Relaxed point defects in Ba3PtO4 (C2/m)

Each is one defect in a periodic cell, named by the atoms that it adds and removes. Nearby atoms may have rearranged, and its site needn't be the most stable one. Unless it was free, the lattice is the bulk crystal's, which may come from another functional.

One O vacancy (Ba24O31Pt8, charge +2), relaxed in r2SCAN:
63
Lattice="-9.389 -4.0128 3.8813 9.4186 -4.0128 4.0178 0.0296 8.0255 7.8991" pbc="T T T"
O -0.004 0.034 1.978
O -6.767 -2.076 3.927
Pt -4.686 -2.018 3.933
O -2.616 -1.95 3.937
Ba 0.025 -2.028 3.911
O 6.812 -2.052 4.045
Pt 4.73 -1.997 4.024
O 2.66 -1.945 3.991
Ba 0.016 1.798 4.099
O -4.466 -4.016 4.172
O 4.919 0.012 4.32
Ba -6.649 -0.002 5.758
Ba -2.809 0.001 5.846
O 0.01 4.027 5.815
Ba -6.574 -4.031 5.92
Ba 2.733 -4.02 5.858
Ba 6.605 -4.03 5.944
O 0.019 0.004 5.921
Ba -2.68 -4.02 6.035
O 0.028 -4.021 6.028
Ba 2.849 0.005 5.996
Ba 6.691 0.008 6.083
O -4.875 -0.007 7.521
Ba 0.035 -1.793 7.744
Ba 0.037 -6.234 7.755
O 4.479 -4.015 7.819
O -6.753 -2.054 7.819
Pt -4.684 2.003 7.816
O -6.766 2.056 7.797
O 6.812 -2.057 7.916
Pt -4.672 -2.004 7.862
O -2.591 -1.953 7.905
O 2.654 -1.95 7.944
Pt 4.733 -2.005 7.931
O -2.614 1.95 7.852
Ba 0.026 2.033 7.931
O 2.664 1.955 7.905
Pt 4.733 2.022 7.908
O 6.815 2.081 7.916
Ba 0.027 6.005 7.931
O 4.984 0.006 8.043
O -4.471 4.007 8.096
Ba -6.67 0.013 9.689
Ba -2.775 0.024 9.804
Ba 2.758 4.018 9.779
O 0.042 -0.027 9.865
Ba 2.853 0.022 9.916
Ba -6.515 4.011 9.862
O 0.034 4.016 9.87
Ba 6.584 4.019 9.879
Ba 6.725 0.013 10.003
Ba -2.688 4.013 9.962
O -4.878 0.008 11.552
O 4.545 4.024 11.645
O -2.583 1.944 11.836
Pt -4.656 2.009 11.811
Ba 0.053 2.026 11.809
O -6.729 2.073 11.787
O 2.677 1.943 11.872
Pt 4.747 2.009 11.879
O 6.818 2.075 11.887
Ba 0.043 -1.786 11.986
O 0.048 0.003 13.819

One O vacancy (Ba24O31Pt8, charge +1, atomic moments summing to 0.3 μB), relaxed in r2SCAN:
63
Lattice="-9.389 -4.0128 3.8813 9.4186 -4.0128 4.0178 0.0296 8.0255 7.8991" pbc="T T T"
O 0.005 0.015 1.973
O -6.759 -2.069 3.909
Pt -4.685 -2.009 3.927
Ba 0.017 -2.004 3.928
O -2.618 -1.942 3.934
O 6.796 -2.058 4.017
Pt 4.722 -2.003 3.997
O 2.654 -1.94 3.975
Ba 0.014 1.858 4.05
O -4.476 -4.012 4.183
O 4.911 0.006 4.285
Ba -6.633 -0.003 5.742
Ba 2.725 -4.018 5.82
Ba -2.789 0.001 5.85
Ba -6.58 -4.022 5.915
O 0.023 -4.017 5.95
Ba 6.623 -4.021 5.927
O 0.023 0.003 5.921
O 0.019 4.024 5.892
Ba -2.679 -4.019 6.03
Ba 2.835 0.005 5.993
Ba 6.677 0.008 6.1
O -4.867 -0.001 7.557
O 4.514 -4.011 7.701
Ba 0.033 -6.168 7.805
O -6.746 -2.062 7.834
Ba 0.031 -1.852 7.793
Pt -4.678 2.008 7.845
O -6.753 2.062 7.825
O 6.804 -2.058 7.935
Pt -4.672 -2.004 7.861
Pt 4.732 -2.004 7.93
O -2.599 -1.946 7.89
O 2.659 -1.95 7.926
O -2.61 1.945 7.867
O 2.662 1.947 7.908
Ba 0.026 2.008 7.913
Pt 4.729 2.014 7.917
O 6.804 2.075 7.933
Ba 0.028 6.025 7.917
O -4.468 4.011 8.123
O 4.948 0.004 8.158
Ba -6.668 0.01 9.694
Ba -2.765 0.015 9.809
Ba 2.748 4.018 9.767
O 0.039 -0.009 9.868
Ba 2.84 0.013 9.933
Ba -6.542 4.013 9.865
O 0.036 4.016 9.87
Ba 6.617 4.019 9.876
Ba 6.737 0.011 10.039
Ba -2.675 4.013 9.975
O -4.869 0.005 11.54
O 4.542 4.018 11.618
O -2.587 1.944 11.831
Pt -4.657 2.009 11.811
Ba 0.046 2.005 11.826
O -6.727 2.074 11.791
Ba 0.041 -1.853 11.936
O 2.678 1.941 11.865
Pt 4.747 2.009 11.879
O 6.816 2.076 11.893
O 0.052 0.003 13.82

One Ba vacancy (Ba23O32Pt8, charge -2), relaxed in r2SCAN:
63
Lattice="-9.389 -4.0128 3.8813 9.4186 -4.0128 4.0178 0.0296 8.0255 7.8991" pbc="T T T"
O 0.02 -0.14 2.108
Ba 0.018 1.973 3.791
O -6.66 -2.086 3.898
Pt -4.618 -2.017 3.923
O -2.558 -1.94 3.929
O 6.713 -2.076 4.013
Ba 0.022 -1.977 3.952
Pt 4.672 -2.005 3.988
O 2.608 -1.947 3.967
O -4.423 -4.017 4.274
O 4.892 0.01 4.272
Ba -6.758 -0.084 5.659
O 0.04 -3.849 5.791
Ba -2.736 -0.012 5.839
Ba 2.688 -4.06 5.854
Ba -6.629 -3.979 5.886
Ba 6.724 -3.962 5.884
O 0.032 0.026 5.931
O 0.022 3.998 5.938
Ba 2.786 -0.004 5.981
Ba -2.584 -4.092 6.112
Ba 6.771 -0.049 6.055
O -4.89 0.008 7.495
O 4.6 -4.017 7.606
O -6.749 -2.058 7.836
O -6.732 2.082 7.847
Ba 0.034 -2.071 7.899
Pt -4.681 -1.992 7.853
O 2.672 -1.965 7.907
Pt 4.743 -2.013 7.934
O -2.608 -1.942 7.882
O -2.602 1.944 7.875
O 2.662 1.947 7.91
Pt -4.676 2.007 7.856
Ba 0.032 1.986 7.893
Pt 4.733 2.015 7.924
O 6.79 2.078 7.944
Ba 0.038 6.232 7.894
O 6.811 -2.057 7.956
O 4.937 0.004 8.211
O -4.489 4.011 8.203
Ba -6.688 0.02 9.665
Ba -2.723 -0.002 9.81
Ba 2.719 4.028 9.756
O 0.045 0.026 9.854
Ba 2.807 -0.009 9.936
O 0.045 3.991 9.863
Ba -6.652 4.077 9.914
Ba 6.706 4.052 9.926
O 0.034 -3.843 10.003
Ba -2.633 4.024 10.006
Ba 6.76 0.006 10.051
O -4.865 0.009 11.498
O 4.516 4.009 11.599
Ba 0.044 -1.975 11.836
O -2.573 1.934 11.834
Pt -4.64 2.016 11.815
O -6.712 2.086 11.791
O 2.679 1.935 11.856
Pt 4.746 2.002 11.882
O 6.818 2.07 11.9
Ba 0.051 1.965 11.994
O 0.045 -0.139 13.688

One Pt vacancy (Ba24O32Pt7, charge -2), loosely relaxed in r2SCAN:
63
Lattice="-9.389 -4.0128 3.8813 9.4186 -4.0128 4.0178 0.0296 8.0255 7.8991" pbc="T T T"
O 0.012 -0.003 1.972
O -2.322 -1.976 3.947
Ba 0.019 1.957 3.927
O -4.641 -4.072 4.028
O 6.744 -2.085 4.001
Ba 0.141 -1.998 3.956
Pt 4.715 -2.008 3.983
O 2.685 -1.93 3.964
Ba -6.658 -0.096 5.645
Ba -2.812 -0.091 5.74
Ba -6.571 -3.93 5.809
O 0.025 -4.017 5.923
Ba -2.742 -3.947 5.882
O 0.088 0.042 5.924
O 0.024 4.01 5.921
Ba 2.79 -4.083 5.968
Ba 6.62 -4.098 6.04
Ba 2.832 -0.006 5.969
Ba 6.708 -0.006 6.09
O -4.889 0.003 7.54
O 4.686 -3.959 7.822
O -6.743 -2.065 7.843
O 2.359 -6.053 7.897
Ba -0.106 -6.031 7.897
Pt -4.678 -1.996 7.853
Ba 0.004 -1.99 7.864
O 2.646 -1.958 7.895
Pt 4.729 -1.981 7.912
O 6.805 -2.029 7.941
O -2.616 -1.934 7.871
O -2.605 1.924 7.857
O 2.658 1.926 7.929
Pt -4.673 2.004 7.865
Ba 0.017 1.974 7.903
Pt 4.731 2.004 7.934
O -6.741 2.083 7.875
O 6.803 2.081 7.938
Ba 0.021 6.057 7.922
O -4.435 -4.005 8.063
O -4.457 4.005 8.19
O 4.927 0.034 8.264
Ba -6.674 0.023 9.679
Ba -2.752 0.024 9.798
Ba 2.755 4.013 9.777
O 0.006 -3.963 9.882
O 0.036 -0.003 9.871
O 0.07 3.957 9.871
Ba 6.634 4.015 9.898
Ba 2.825 -0.03 9.951
Ba -6.529 4.098 9.99
Ba 6.75 -0.029 10.071
Ba -2.686 4.104 10.084
O -4.854 -0.039 11.485
O 4.506 4.001 11.687
Ba 0.054 -1.972 11.844
O -6.732 2.025 11.808
Pt -4.656 1.976 11.837
O 2.688 1.929 11.877
O -2.574 1.953 11.853
Ba 0.066 1.978 11.884
Pt 4.751 1.992 11.894
O 6.815 2.062 11.904
O -0.01 -0.047 13.829

One interstitial O atom (Ba24O33Pt8, charge -2), loosely relaxed in r2SCAN:
65
Lattice="-9.389 -4.0128 3.8813 9.4186 -4.0128 4.0178 0.0296 8.0255 7.8991" pbc="T T T"
O 0.005 -0.003 1.978
O -6.754 -2.065 3.862
Pt -4.689 -2.008 3.878
Ba 0.023 -2.004 3.909
O -2.626 -1.947 3.881
Ba 0.018 1.975 3.871
Pt 4.733 -1.99 3.968
O 6.804 -2.049 3.984
O 2.668 -1.931 3.968
O -4.463 -4.016 4.167
O 4.903 0.008 4.265
Ba 2.71 -3.972 5.81
Ba -6.662 0.014 5.753
Ba -6.588 -4.053 5.883
O 0.028 -4.114 5.919
Ba 6.644 -3.996 5.925
O -0.241 -0.499 5.92
Ba -2.755 -0.026 5.867
O 1.188 1.966 5.924
O -0.139 4.53 5.919
Ba -2.648 -3.999 6.024
Ba 2.733 0.094 5.987
Ba 6.721 0.01 6.113
O -6.643 -2.047 7.481
O 4.531 -4.008 7.612
O -4.895 0.004 7.666
Pt -4.634 -2.011 7.781
Ba 0.05 -6.041 7.899
Ba 0.047 -2 7.939
Pt 4.733 -2.001 7.932
O 2.672 -1.916 7.903
Pt -4.666 2.007 7.865
O -2.607 1.953 7.876
O -6.732 2.056 7.856
O 6.836 2.106 7.888
Ba 0.036 6.086 7.921
O 6.793 -2.091 7.956
O -2.568 -1.986 7.964
Ba 0.034 1.967 7.989
Pt 4.769 2.013 8.015
O 5.001 -0.002 8.216
O -4.482 4.016 8.178
O 2.757 1.921 8.253
Ba -6.774 -0.059 9.71
Ba -2.772 -0.007 9.79
Ba 2.741 4.04 9.789
O 0.048 -4.025 9.879
O 0.065 0.001 9.861
Ba -6.586 3.988 9.871
O 0.041 4.009 9.877
Ba 6.687 4.001 9.881
Ba 2.861 -0.038 9.957
Ba -2.644 3.994 9.978
Ba 6.781 0 10.062
O -4.85 -0.01 11.525
O 4.576 4.018 11.614
Ba 0.057 -1.95 11.808
O -2.575 1.934 11.843
O -6.71 2.048 11.78
Pt -4.646 1.99 11.817
Ba 0.059 1.969 11.841
O 2.68 1.948 11.9
Pt 4.746 2.01 11.908
O 6.81 2.071 11.932
O 0.062 0.084 13.823

One interstitial Ba atom (Ba25O32Pt8, charge +2), loosely relaxed in r2SCAN:
65
Lattice="-9.389 -4.0128 3.8813 9.4186 -4.0128 4.0178 0.0296 8.0255 7.8991" pbc="T T T"
O 0.101 -0.135 2.035
O -6.802 -2.083 3.886
Pt -4.768 -1.986 3.878
O -2.68 -1.942 3.869
Ba 0.025 1.951 3.944
O 6.903 -2.177 4.02
Ba 0.019 -1.958 3.951
Pt 4.826 -1.977 4.029
O 2.752 -1.86 4.017
Ba -2.959 -4.011 5.461
O -0.082 -3.985 5.71
Ba -6.766 -0.026 5.777
Ba -6.532 -4.071 5.924
Ba 2.64 -3.969 5.86
Ba -2.802 0.002 5.86
O 0.128 0.144 5.871
Ba 2.903 0.066 5.925
O 0.023 3.983 5.944
Ba 6.585 -4.029 5.978
Ba 6.489 -0.01 6.508
O -4.905 -0.042 7.571
O 4.446 -4 7.713
O 4.43 3.992 7.728
O -6.638 -2.146 7.826
O -6.764 1.99 7.824
Ba 0.204 -6.761 7.894
Ba -1.164 -4.004 7.91
Pt -4.565 -2.027 7.86
O -2.486 -1.826 7.866
Ba 0.221 -1.254 7.911
O -2.624 1.916 7.884
Pt -4.697 1.951 7.858
Ba 0.02 2.157 7.915
Ba 0.013 5.863 7.875
O -4.09 -4.007 7.983
O 6.752 -2.083 8.046
Pt 4.663 -2.019 8.03
O 2.63 -1.916 7.953
O 2.597 1.929 7.974
Pt 4.645 2.009 8.037
O 6.722 2.075 8.048
O -4.531 4.003 7.974
O 4.776 -0.006 8.401
Ba -6.677 -0.045 9.679
Ba -6.593 3.948 9.732
Ba -2.69 4.002 9.789
Ba -2.804 0.005 9.859
O 0.034 4.039 9.864
Ba 2.725 4.033 9.866
Ba 6.592 4.004 9.901
O -0.027 0.11 9.963
O -0.042 -4.035 10.095
Ba 2.802 0.046 10.06
Ba 6.721 -0.004 10.086
O -4.654 4.009 11.499
O -2.676 1.934 11.78
O -6.8 2.049 11.787
Pt -4.754 1.98 11.783
O 4.491 4.049 11.785
Ba 0.001 -1.99 11.857
Ba 0.001 1.988 11.852
O 2.656 2.002 11.913
Pt 4.724 2.041 11.924
O 6.794 2.079 11.923
O -0.014 -0.124 13.753

One interstitial Pt atom (Ba24O32Pt9, charge +2), loosely relaxed in r2SCAN:
65
Lattice="-9.389 -4.0128 3.8813 9.4186 -4.0128 4.0178 0.0296 8.0255 7.8991" pbc="T T T"
Ba -2.532 -0.681 1.966
O 0.057 -0.069 1.986
O -6.764 -2.011 3.894
Pt 4.661 -2.008 3.915
O 2.687 -1.948 3.907
Ba 0.001 1.997 3.869
O 6.722 -2.112 4.01
Pt -4.708 -2.029 3.991
Ba 0.078 -2.047 4.008
O -2.62 -2.09 4.101
O -4.518 -4.036 4.193
Ba -6.708 0.003 5.766
Ba -2.763 0.018 5.833
Ba 2.821 -4.064 5.869
Ba -6.645 -3.987 5.884
Pt 6.151 -2.009 5.941
O 0.059 0.04 5.873
O 0.032 3.998 5.885
Ba -2.665 -3.994 5.999
O 0.083 -4.02 5.961
Ba 2.853 0.081 5.953
O -4.887 0.041 7.564
O 4.802 -4.018 7.664
O -6.747 -2.05 7.816
Pt -4.688 -1.968 7.791
Ba 0.077 -1.896 7.821
O -2.609 -1.828 7.752
Pt -4.702 2.05 7.811
O -2.634 1.982 7.846
Ba 0.002 1.999 7.839
O -6.76 2.097 7.833
Ba 0.064 6.005 7.822
Ba 0.022 -6.027 7.944
O 6.733 -1.956 7.879
O 2.622 1.959 7.883
Pt 4.673 -1.97 7.968
O 2.695 -1.948 7.968
Pt 4.677 2.028 7.975
O -4.44 -3.984 8.066
O 6.748 2.129 8.083
O -4.521 4.044 8.137
O 4.76 0.019 8.315
Ba -6.663 0.011 9.667
Ba 2.652 3.99 9.714
Ba -2.786 0.127 9.785
O 0.061 -3.919 9.852
Ba -2.51 -3.333 9.88
O -0.045 -0.009 9.866
Ba -6.577 4.035 9.888
Ba 6.655 4.02 9.862
O -0.041 4.064 9.864
Ba 6.727 0.019 10.019
Ba 2.72 0.069 9.993
Ba -2.7 3.885 9.975
O -4.859 -0.001 11.508
O 4.487 4.027 11.508
O 6.785 2.013 11.72
O -6.747 2.049 11.794
Pt 4.712 2.019 11.812
Ba 0.066 -1.91 11.893
O -2.62 1.949 11.851
Pt -4.697 1.988 11.852
Ba 0.028 2.002 11.897
O 2.655 1.987 11.893
O 0.072 0.045 13.836

One interstitial Pt atom (Ba24O32Pt9, charge +1, atomic moments summing to 0.9 μB), relaxed in r2SCAN:
65
Lattice="-9.389 -4.0128 3.8813 9.4186 -4.0128 4.0178 0.0296 8.0255 7.8991" pbc="T T T"
Ba -2.566 -0.707 1.956
O 0.075 -0.128 1.99
O 6.73 -2.104 3.936
O -6.768 -2.013 3.906
Pt 4.665 -1.999 3.93
Ba -0.015 2.001 3.857
Pt -4.712 -2.031 3.992
Ba 0.072 -2.045 4.013
O 2.654 -1.943 3.959
O -2.626 -2.095 4.107
O -4.534 -4.036 4.21
O 4.941 0.033 4.218
Ba -6.7 0.028 5.747
Ba -2.771 0.028 5.828
Ba -6.633 -4.015 5.912
Ba 2.829 -4.037 5.859
Pt 6.402 -2.01 5.946
O 0.041 0.054 5.858
O 0.027 3.993 5.879
Ba -2.676 -4.001 6.015
O 0.072 -4.039 5.968
Ba 2.861 0.055 5.964
O 4.806 -4.024 7.648
O -4.891 0.041 7.562
O -6.753 -2.051 7.81
Pt -4.694 -1.967 7.792
Ba 0.071 -1.903 7.824
O -2.617 -1.826 7.751
Pt -4.705 2.047 7.833
Ba -0.001 1.993 7.835
O -6.764 2.102 7.845
Ba 0.052 6.007 7.818
O 2.661 -1.96 7.909
O -2.636 1.983 7.864
O 2.617 1.966 7.893
Ba 0.008 -6.025 7.957
Pt 4.675 -1.982 7.955
O 6.74 -1.959 7.967
Pt 4.67 2.04 7.98
O 6.744 2.148 8.098
O -4.53 4.041 8.155
O 4.79 0.024 8.273
Ba -6.677 0.003 9.655
Ba 2.666 4.013 9.729
O 0.079 -3.851 9.846
Ba -2.786 0.129 9.783
Ba -2.538 -3.313 9.896
O -0.038 0.001 9.867
Ba -6.583 4.045 9.894
Ba 6.639 4.037 9.873
O -0.039 4.053 9.859
Ba 2.749 0.035 9.96
Ba 6.719 0.004 10.007
Ba -2.699 3.882 9.983
O -4.871 0.007 11.489
O 4.484 4.025 11.519
O 6.781 2.007 11.703
O -2.624 1.95 11.836
Pt -4.703 1.993 11.832
Pt 4.706 2.013 11.8
O -6.754 2.052 11.781
Ba 0.059 -1.915 11.889
Ba 0.029 2.003 11.895
O 2.648 1.973 11.872
O 0.075 0.054 13.841

O in place of one Ba atom (Ba23O33Pt8, charge -2), relaxed in r2SCAN:
64
Lattice="-9.389 -4.0128 3.8813 9.4186 -4.0128 4.0178 0.0296 8.0255 7.8991" pbc="T T T"
O 0.013 -0.182 2.097
Ba 0.014 1.929 3.729
O -6.62 -2.127 3.878
Pt -4.592 -2.052 3.898
O -2.539 -1.974 3.904
Ba 0.022 -2.019 3.928
O 6.662 -2.119 3.986
O 2.584 -1.976 3.952
Pt 4.638 -2.039 3.968
O -4.41 -4.05 4.261
O 4.863 -0.023 4.259
Ba -6.747 -0.127 5.614
O 0.037 -3.888 5.725
Ba 2.678 -4.093 5.831
Ba -2.734 -0.042 5.811
Ba -6.633 -4.014 5.866
Ba 6.721 -3.995 5.86
O 0.022 -0.005 5.927
Ba 6.753 -0.09 6.014
Ba 2.765 -0.031 5.962
O 0.012 4.008 5.953
Ba -2.573 -4.139 6.105
O -4.884 -0.023 7.454
O 4.606 -4.051 7.595
O -6.76 -2.077 7.805
Ba 0.028 -2.125 7.849
Pt -4.692 -2.024 7.825
O -2.606 1.912 7.843
Pt -4.678 1.976 7.829
O -6.735 2.06 7.833
O 6.811 -2.077 7.924
O -2.615 -1.987 7.855
O 2.667 -2.01 7.877
Pt 4.742 -2.041 7.904
O 2.65 1.924 7.884
Ba 0.026 1.962 7.859
Pt 4.719 1.988 7.898
O 6.777 2.053 7.926
Ba 0.032 6.186 7.897
O 4.914 -0.025 8.187
O -4.493 3.979 8.183
O -0.041 -4.673 9.15
Ba -6.706 -0.004 9.632
Ba 2.703 3.999 9.727
Ba -2.73 -0.033 9.781
O 0.032 0.009 9.834
O 0.036 3.949 9.824
Ba 2.791 -0.041 9.913
Ba 6.676 4.032 9.913
Ba -6.638 4.055 9.903
Ba 6.752 -0.021 10.024
Ba -2.631 3.992 9.984
O 0.045 -3.64 10.214
O -4.871 -0.018 11.461
O 4.495 3.976 11.578
O -2.574 1.897 11.811
O 2.67 1.899 11.838
Pt -4.639 1.985 11.793
O -6.712 2.062 11.772
Ba 0.037 -1.881 11.931
Pt 4.735 1.969 11.862
O 6.806 2.041 11.875
Ba 0.049 1.981 11.956
O 0.036 -0.108 13.713

O in place of one Ba atom (Ba23O33Pt8, charge -4), loosely relaxed in r2SCAN:
64
Lattice="-9.389 -4.0128 3.8813 9.4186 -4.0128 4.0178 0.0296 8.0255 7.8991" pbc="T T T"
O 0.023 -0.061 2.129
Ba -0.001 1.982 3.82
O -6.625 -2.11 3.942
Ba 0.002 -1.959 3.903
O 2.55 -1.975 3.904
O -2.545 -1.941 3.932
Pt -4.591 -2.03 3.959
Pt 4.606 -1.994 4.077
O -4.367 -4.03 4.337
O 6.598 -2.019 4.27
O 4.798 0.023 4.364
Ba -6.773 -0.095 5.671
Ba 2.591 -4.07 5.889
Ba -6.592 -3.979 5.919
Ba 6.687 -3.987 5.924
O 0.197 -3.301 5.937
Ba -2.74 -0.044 5.862
O -0.019 3.865 5.949
Ba 2.716 -0.024 6.015
O -0.009 0.123 5.96
O -0.769 -6.029 6.066
Ba 6.73 -0.052 6.082
Ba -2.371 -4.194 6.176
O -4.89 0.004 7.486
O 4.567 -4.019 7.636
Pt -4.684 2.007 7.833
O -6.737 2.06 7.779
O -6.776 -2.048 7.866
Pt -4.709 -1.993 7.896
O -2.637 -1.969 7.924
O 2.634 1.947 7.925
O -2.612 1.962 7.875
Ba 0.018 2.002 7.891
Pt 4.706 2.038 7.927
O 6.759 2.121 7.948
O 6.796 -2.067 7.992
Ba 0.008 -1.969 7.984
Pt 4.733 -2.007 7.977
O 2.666 -1.947 7.98
Ba 0.043 6.117 8.037
O 4.924 0.019 8.246
O -4.553 4.013 8.207
Ba -6.762 0.062 9.637
Ba -2.798 -0.006 9.808
Ba 2.785 4.046 9.789
O 0.021 0.027 9.879
O 0.03 4.008 9.867
Ba -6.76 4.071 9.947
O 0.024 -3.931 10.02
Ba 2.824 0.01 9.969
Ba -2.687 4.041 10.014
Ba 6.754 0.056 10.068
O -4.944 0.017 11.451
O -2.627 1.905 11.637
O 4.636 4.031 11.582
Ba 0.009 -1.996 11.756
Pt -4.662 2.019 11.795
Ba 0.074 2.004 11.782
O 2.703 1.986 11.862
Pt 4.759 2.023 11.916
O -6.728 2.104 11.885
O 6.827 2.057 11.961
O 0.258 -0.697 13.802
Ba -2.368 0.202 13.915

O in place of one Ba atom (Ba23O33Pt8, charge -3, atomic moments summing to 0.9 μB), relaxed in r2SCAN:
64
Lattice="-9.389 -4.0128 3.8813 9.4186 -4.0128 4.0178 0.0296 8.0255 7.8991" pbc="T T T"
O 0.018 -0.114 2.1
Ba -0.005 1.992 3.742
O -2.542 -1.937 3.891
Ba 0.013 -1.95 3.928
O 2.582 -2.092 3.984
Pt -4.594 -2.017 3.983
Pt 4.638 -2.041 4.036
O -6.614 -2.096 4.063
O 6.66 -1.975 4.138
O -4.385 -4.008 4.378
O 4.608 -0.009 4.352
Ba -6.713 -0.067 5.741
Ba -2.696 -0.029 5.809
Ba 6.684 -3.973 5.875
O 0.032 -3.491 5.9
O -0.018 3.903 5.915
Ba 2.493 -4.176 5.968
Ba -6.596 -3.997 5.971
Ba 6.683 -0.041 6.05
O -0.003 0.094 5.957
Ba -2.424 -4.184 6.14
Ba 2.695 -0.03 6.06
O 0.038 -6.008 6.207
O -4.674 0.01 7.517
O 4.578 -4.023 7.6
O -6.76 1.989 7.806
Ba 0.011 2.03 7.843
O -6.767 -1.987 7.873
Pt -4.698 -2.008 7.89
O -2.63 -2.03 7.915
Pt -4.707 2.035 7.886
O 2.632 1.987 7.934
Pt 4.706 2.049 7.934
O -2.629 2.061 7.912
Ba 0.011 -2.032 7.989
O 2.649 -1.986 7.966
Pt 4.716 -2.022 7.954
O 6.784 -2.042 7.96
O 6.76 2.106 7.952
Ba 0.03 6.076 8.03
O 4.844 0.018 8.237
O -4.909 4.026 8.289
Ba -6.724 0.054 9.69
Ba -2.784 0.01 9.782
Ba 2.839 4.047 9.819
O 0.016 0.016 9.857
O 0.03 4.014 9.854
O 0.006 -3.894 10.005
Ba 2.808 -0.003 9.994
Ba 6.732 0.052 10.024
Ba -2.78 4.045 9.969
Ba -6.959 4.219 10.025
O -4.862 0.039 11.464
O 4.92 4.002 11.532
Ba 0.038 2.038 11.62
Ba 0.011 -2.038 11.796
O -2.581 1.949 11.767
Pt -4.642 2.045 11.832
O -6.712 2.121 11.849
O 2.668 2.075 11.781
Pt 4.727 2.012 11.893
O 6.799 1.964 11.971
O 0.047 -0.563 13.792
Ba -2.382 0.198 13.847

O in place of one Pt atom (Ba24O33Pt7, charge -2), loosely relaxed in r2SCAN:
64
Lattice="-9.389 -4.0128 3.8813 9.4186 -4.0128 4.0178 0.0296 8.0255 7.8991" pbc="T T T"
O 0.002 0.014 1.963
O -5.848 -2.075 3.874
O 2.681 -1.916 3.944
Ba 0.048 1.963 3.906
O 6.709 -2.109 4.011
O -2.315 -1.971 3.955
Ba 0.155 -1.998 3.951
Pt 4.702 -2.01 3.978
Ba -6.606 -0.063 5.64
Ba -2.783 -0.072 5.735
Ba -6.5 -3.935 5.787
O 0.033 -4.015 5.927
Ba -2.709 -3.934 5.879
O 0.117 0.049 5.914
O 0.051 4.023 5.926
Ba 2.838 -4.077 5.974
Ba 2.849 0.004 5.957
Ba 6.624 -4.114 6.057
Ba 6.705 0.033 6.102
O -4.853 0.007 7.526
O 4.737 -3.845 7.815
O -6.714 -2.063 7.808
Pt -4.65 -1.992 7.841
Ba -0.248 -6.022 7.903
O 2.1 -6.006 7.869
Ba 0.041 -1.98 7.862
O 6.85 -1.975 7.944
O -2.586 -1.934 7.865
O 2.686 -1.92 7.898
Pt 4.778 -1.903 7.915
O -2.578 1.93 7.859
O 2.676 1.914 7.923
Pt -4.644 2.006 7.862
Ba 0.042 1.965 7.906
Pt 4.748 2.01 7.924
O -6.712 2.084 7.862
O 6.826 2.102 7.924
Ba 0.056 6.076 7.921
O -4.409 -4.007 8.027
O -4.439 4.003 8.216
O 4.973 0.081 8.337
Ba -6.672 0.018 9.642
Ba -2.727 0.019 9.785
Ba 2.778 3.999 9.765
O 0.01 -3.961 9.863
O 0.069 -0.006 9.87
O 0.099 3.957 9.869
Ba 6.636 3.978 9.9
Ba 2.854 -0.013 9.953
Ba -6.488 4.059 9.999
Ba 6.797 -0.02 10.098
Ba -2.659 4.085 10.099
O -4.88 -0.071 11.413
O 4.489 3.996 11.708
Ba 0.069 -1.974 11.842
Pt -4.594 1.899 11.837
O -6.682 2.011 11.813
O -2.517 1.88 11.852
O 2.716 1.91 11.909
Ba 0.101 1.982 11.899
Pt 4.775 1.987 11.903
O 6.843 2.063 11.919
O -4.488 3.839 11.967
O -0.007 -0.052 13.836

O in place of one Pt atom (Ba24O33Pt7, charge -4), loosely relaxed in r2SCAN:
64
Lattice="-9.389 -4.0128 3.8813 9.4186 -4.0128 4.0178 0.0296 8.0255 7.8991" pbc="T T T"
O 0.036 0.084 1.903
O -2.248 -1.952 3.72
Ba 0.175 -1.951 3.919
O 2.7 -1.911 3.946
Ba 0.018 1.944 3.909
O 6.745 -2.1 3.997
Pt 4.72 -2.016 4.004
Ba -6.519 -0.206 5.613
Ba -6.452 -3.837 5.727
Ba -2.858 -3.826 5.748
Ba -2.919 -0.19 5.681
O -4.695 -2.008 5.775
Ba 2.775 -4.064 5.908
O 0.009 -3.929 5.859
O 0.108 -0.004 5.927
O 0.003 4.013 5.922
Ba 6.637 -4.079 5.971
Ba 2.851 0 5.95
Ba 6.665 0.019 6.048
O 2.288 -6.008 7.658
O 4.692 -3.928 7.673
O -4.838 0.019 7.676
Ba 0.022 -2.021 7.846
Ba -0.134 -5.964 7.861
O -4.399 -4.031 7.95
O 2.652 -1.963 7.87
Pt 4.733 -1.971 7.858
O 6.807 -2.022 7.899
O -2.606 1.939 7.888
Ba 0.015 1.926 7.873
Pt -4.678 2.01 7.907
O -6.749 2.064 7.881
Ba 0.037 6.104 7.892
O -6.763 -2.075 7.953
O -2.583 -1.958 7.974
O 2.648 1.908 7.957
Pt 4.73 1.985 7.979
O 6.811 2.052 7.971
Pt -4.675 -2.001 8.058
O -4.464 4.034 8.109
O 4.894 0.019 8.313
Ba -6.666 -0.01 9.701
Ba 2.756 4.019 9.741
Ba -2.777 -0.012 9.791
O 0.093 3.92 9.826
O -0.013 -4.019 9.88
Ba 2.816 -0.057 9.945
O 0.043 -0.002 9.869
Ba 6.619 4.041 9.855
Ba -6.555 4.104 9.906
Ba 6.743 -0.05 10.044
Ba -2.665 4.1 9.981
O -4.849 -0.062 11.536
O 4.51 4.006 11.611
O -6.735 2.021 11.749
O -4.621 3.926 11.697
Ba 0.06 -2.016 11.812
O 2.675 1.95 11.815
Pt -4.659 1.965 11.759
O -2.576 1.958 11.796
Pt 4.745 2.012 11.844
O 6.82 2.072 11.84
Ba 0.043 2.014 11.867
O -0.043 -0.072 13.787
